Relaxed crystal structures

NaCo3H6 (C2/m), relaxed in r2SCAN:
{"group": "C2/m", "cell": {"a": 4.403, "b": 7.628, "c": 5.668, "beta": 105.29}, "sites": [["Na", "2a", 0, 0, 0], ["Co", "2d", 0, 0.5, 0.5], ["Co", "4h", 0, 0.1661, 0.5], ["H", "4i", 0.2264, 0, 0.6686], ["H", "8j", 0.2222, 0.3321, 0.6673]]}

LaCo5H4 (Cmmm), relaxed in r2SCAN:
{"group": "Cmmm", "cell": {"a": 9.089, "b": 5.466, "c": 3.993}, "sites": [["La", "2a", 0, 0, 0], ["Co", "4g", 0.3659, 0, 0], ["Co", "2c", 0.5, 0, 0.5], ["Co", "4f", 0.25, 0.25, 0.5], ["H", "4e", 0.25, 0.25, 0], ["H", "4h", 0.1463, 0, 0.5]]}

Co8PdPt (P4/m), relaxed in r2SCAN:
{"group": "P4/m", "cell": {"a": 5.713, "c": 3.617}, "sites": [["Pt", "1a", 0, 0, 0], ["Pd", "1d", 0.5, 0.5, 0.5], ["Co", "4j", 0.1927, 0.4052, 0], ["Co", "4k", 0.6924, 0.9074, 0.5]]}

TiVCo4Si2 (P4/mmm), relaxed in r2SCAN:
{"group": "P4/mmm", "cell": {"a": 4.002, "c": 5.703}, "sites": [["Ti", "1a", 0, 0, 0], ["V", "1d", 0.5, 0.5, 0.5], ["Si", "1c", 0.5, 0.5, 0], ["Si", "1b", 0, 0, 0.5], ["Co", "4i", 0, 0.5, 0.2534]]}

Co6PdPt (Pmma), relaxed in r2SCAN:
{"group": "Pmma", "cell": {"a": 4.103, "b": 5.181, "c": 8.994}, "sites": [["Pt", "2e", 0.25, 0, 0.3319], ["Pd", "2f", 0.25, 0.5, 0.8337], ["Co", "2e", 0.25, 0, 0.8439], ["Co", "2f", 0.25, 0.5, 0.3436], ["Co", "4k", 0.25, 0.2354, 0.0778], ["Co", "4k", 0.25, 0.2647, 0.5783]]}

Co6PdPt (P63/mmc), relaxed in r2SCAN:
{"group": "P6_3/mmc", "cell": {"a": 5.165, "c": 8.315}, "sites": [["Pd", "2a", 0, 0, 0], ["Pt", "2c", "1/3", "2/3", 0.25], ["Co", "6g", 0.5, 0, 0], ["Co", "6h", 0.8241, 0.6482, 0.25]]}
